Relaxed structures: P-3m1 Ba3MgNb2O9(11-20) on Fm-3m K2PtCl6(110)

1 cell of Ba3MgNb2O9(11-20) on 1 of K2PtCl6(110), with [0001] along [1-10]; the film is strained by −3.2% and −3.4% in the plane and +2.2% along its normal. The learned potential PET-MAD placed the film on the substrate, for up to three pairs of terminations. DFT then relaxed up to 6 Å on each side of the interface, with the rest of the substrate held and the rest of the film rigid, and the same atoms of each slab alone.

The interface (21 Ba, 36 Cl, 12 K, 7 Mg, 14 Nb, 63 O and 6 Pt atoms), relaxed in r2SCAN+rVV10:
159
Lattice="6.8319 0 0 0 9.6618 0 0 0 56" pbc="T T F"
Cl 1.736 4.824 7.137
Cl 5.087 4.83 7.126
Pt 3.416 4.833 8.741
Cl 3.412 7.169 8.749
Cl 3.419 2.498 8.759
K 6.831 2.625 8.907
K 0 7.041 8.908
Cl 1.792 4.832 10.428
Cl 5.046 4.836 10.422
Cl 1.632 0.001 10.461
Cl 5.198 9.658 10.465
Pt 0 0.001 12.133
Cl 6.831 2.329 12.157
K 3.414 2.425 12.161
K 3.415 7.236 12.16
Cl 0.002 7.335 12.16
Cl 1.645 0 13.786
Cl 5.187 0 13.786
Cl 1.771 4.831 13.911
Cl 5.061 4.831 13.911
K 0 2.415 15.556
Cl 3.416 2.504 15.556
Pt 3.416 4.831 15.556
K 0 7.246 15.556
Cl 3.416 7.158 15.556
Cl 1.771 4.831 17.201
Cl 5.061 4.831 17.201
Cl 1.645 0 17.327
Cl 5.187 0 17.327
Pt 0 0 18.972
Cl 0 2.327 18.972
K 3.416 2.415 18.972
K 3.416 7.246 18.972
Cl 0 7.335 18.972
Cl 1.645 0 20.617
Cl 5.187 0 20.617
Cl 1.771 4.831 20.743
Cl 5.061 4.831 20.743
Cl 3.455 2.481 22.342
K 6.797 2.436 22.391
Pt 3.414 4.801 22.395
Cl 3.373 7.13 22.425
K 6.812 7.251 22.377
Cl 1.546 0.159 24.032
Cl 1.774 4.723 24.047
Cl 5.048 4.804 24.056
Cl 5.096 9.578 24.237
Cl 0.15 7.28 25.634
K 3.318 7.186 25.703
K 3.469 2.425 25.815
Pt 0.012 9.603 25.765
Cl 6.689 2.259 25.966
Cl 1.802 0.084 27.255
Cl 5.283 9.356 27.486
O 6.062 4.282 28.326
O 3.696 2.552 28.391
O 1.714 5.978 28.591
Nb 0.294 5.128 29.518
Ba 6.079 1.967 29.643
O 3.603 0.106 29.692
Ba 3.82 5.031 29.683
O 6.01 6.734 29.692
Nb 2.799 1.88 29.835
O 1.485 3.346 29.771
Ba 1.433 8.202 29.906
Mg 4.88 8.298 30.016
O 6.107 4.286 31.121
O 1.461 1.005 31.184
O 3.831 2.563 31.197
O 1.456 5.884 31.343
O 3.699 7.431 31.27
O 6.061 9.163 31.261
Nb 0.262 0.24 32.731
O 6.083 1.835 32.737
Ba 1.443 3.471 32.651
Mg 4.955 3.47 32.689
O 3.73 5.037 32.697
Nb 2.684 6.612 32.711
Ba 6.038 6.59 32.678
O 1.48 8.296 32.715
Ba 3.756 0.223 32.78
O 3.728 7.451 34.133
O 6.066 9.1 34.13
O 1.482 1.03 34.181
O 3.727 2.625 34.231
O 6.067 4.269 34.23
O 1.482 5.861 34.179
O 3.727 0.235 35.649
Nb 2.713 1.835 35.652
Ba 6.041 1.816 35.653
O 1.48 3.445 35.652
Nb 0.251 5.054 35.652
Ba 3.755 5.076 35.652
O 6.069 6.656 35.653
Ba 1.482 8.276 35.653
Mg 4.898 8.277 35.652
O 1.482 1.03 37.123
O 3.728 2.62 37.076
O 6.066 4.269 37.074
O 1.482 5.861 37.125
O 3.727 7.456 37.174
O 6.067 9.1 37.173
Nb 0.251 0.223 38.595
Ba 3.755 0.245 38.595
O 6.069 1.825 38.596
Ba 1.482 3.445 38.596
Mg 4.898 3.446 38.595
O 3.727 5.066 38.593
Ba 6.041 6.646 38.597
Nb 2.713 6.666 38.595
O 1.48 8.275 38.596
O 3.728 7.451 40.02
O 6.066 9.1 40.017
O 1.482 1.03 40.068
O 3.727 2.625 40.118
O 6.067 4.269 40.116
O 1.482 5.861 40.066
O 3.727 0.235 41.536
Nb 2.713 1.835 41.539
Ba 6.041 1.816 41.54
O 1.48 3.445 41.539
Nb 0.251 5.054 41.539
Ba 3.755 5.076 41.538
O 6.069 6.656 41.54
Ba 1.482 8.276 41.539
Mg 4.898 8.277 41.539
O 1.482 1.03 43.01
O 3.728 2.62 42.963
O 6.066 4.269 42.961
O 1.482 5.861 43.011
O 3.727 7.456 43.061
O 6.067 9.1 43.06
Ba 3.759 0.215 44.386
Nb 0.271 0.234 44.469
O 6.104 1.841 44.464
Ba 1.459 3.475 44.54
Mg 4.954 3.475 44.51
O 3.723 5.036 44.475
Nb 2.683 6.603 44.494
Ba 6.031 6.595 44.499
O 1.481 8.302 44.475
O 1.423 5.914 45.842
O 3.68 7.433 45.926
O 6.064 9.159 45.941
O 1.468 0.975 46.026
O 3.861 2.522 45.964
O 6.094 4.302 46.072
Mg 4.854 8.295 47.153
Nb 2.834 1.885 47.348
Ba 1.467 8.217 47.313
O 1.524 3.354 47.383
Ba 6.084 2.002 47.49
O 3.628 0.09 47.615
Nb 0.288 5.147 47.644
O 5.99 6.766 47.576
Ba 3.825 5.032 47.788
O 1.681 6.021 48.56
O 3.741 2.551 48.758
O 6.139 4.22 48.84

The strained slab of P-3m1 Ba3MgNb2O9(11-20) alone (21 Ba, 7 Mg, 14 Nb and 63 O atoms), relaxed in r2SCAN+rVV10:
105
Lattice="6.8319 0 0 0 9.6618 0 0 0 33.6" pbc="T T F"
O 6.151 4.213 6.543
O 3.768 2.551 6.656
O 1.675 6.023 6.837
Ba 3.819 5.028 7.638
Nb 0.283 5.146 7.742
O 3.603 0.078 7.77
O 5.977 6.763 7.822
Ba 6.088 1.992 7.928
Nb 2.838 1.881 8.048
O 1.531 3.352 8.007
Ba 1.453 8.221 8.076
Mg 4.842 8.294 8.246
O 6.087 4.292 9.323
O 1.474 0.974 9.385
O 3.86 2.507 9.443
O 3.674 7.433 9.475
O 6.055 9.162 9.451
O 1.418 5.906 9.557
Nb 0.266 0.228 10.933
O 6.099 1.836 10.931
Ba 1.454 3.466 10.853
Mg 4.951 3.47 10.89
O 3.717 5.029 10.91
Nb 2.676 6.596 10.906
Ba 6.022 6.585 10.889
O 1.471 8.294 10.922
Ba 3.752 0.21 11.007
O 3.72 7.446 12.337
O 6.059 9.095 12.335
O 1.474 1.025 12.386
O 3.72 2.62 12.435
O 6.06 4.264 12.434
O 1.474 5.855 12.384
O 3.72 0.23 13.854
Nb 2.706 1.83 13.856
Ba 6.034 1.81 13.858
O 1.473 3.439 13.857
Nb 0.244 5.049 13.856
Ba 3.748 5.071 13.856
O 6.061 6.651 13.857
Ba 1.475 8.271 13.857
Mg 4.891 8.271 13.856
O 1.474 1.025 15.327
O 3.72 2.615 15.281
O 6.059 4.264 15.278
O 1.474 5.856 15.329
O 3.72 7.451 15.379
O 6.06 9.095 15.377
Nb 0.244 0.218 16.8
Ba 3.748 0.24 16.799
O 6.061 1.82 16.801
Ba 1.475 3.44 16.8
Mg 4.891 3.441 16.8
O 3.72 5.06 16.797
Ba 6.034 6.641 16.801
Nb 2.706 6.661 16.8
O 1.473 8.27 16.8
O 3.72 7.446 18.224
O 6.059 9.095 18.221
O 1.474 1.025 18.272
O 3.72 2.62 18.322
O 6.06 4.264 18.321
O 1.474 5.855 18.271
O 3.72 0.23 19.74
Nb 2.706 1.83 19.743
Ba 6.034 1.81 19.744
O 1.473 3.439 19.743
Nb 0.244 5.049 19.743
Ba 3.748 5.071 19.743
O 6.061 6.651 19.744
Ba 1.475 8.271 19.744
Mg 4.891 8.271 19.743
O 1.474 1.025 21.214
O 3.72 2.615 21.168
O 6.059 4.264 21.165
O 1.474 5.856 21.216
O 3.72 7.451 21.265
O 6.06 9.095 21.264
Ba 3.752 0.21 22.59
Nb 0.264 0.229 22.674
O 6.096 1.836 22.669
Ba 1.452 3.469 22.745
Mg 4.947 3.47 22.714
O 3.716 5.031 22.679
Nb 2.676 6.598 22.698
Ba 6.024 6.59 22.704
O 1.474 8.296 22.679
O 1.416 5.909 24.046
O 3.673 7.428 24.131
O 6.056 9.154 24.145
O 1.461 0.97 24.231
O 3.854 2.517 24.169
O 6.087 4.297 24.277
Mg 4.846 8.29 25.358
Ba 1.46 8.212 25.518
Nb 2.827 1.88 25.552
O 1.516 3.349 25.588
Ba 6.077 1.997 25.695
O 3.621 0.085 25.819
Nb 0.281 5.142 25.848
O 5.983 6.761 25.78
Ba 3.818 5.027 25.992
O 1.673 6.016 26.764
O 3.734 2.546 26.963
O 6.132 4.215 27.045
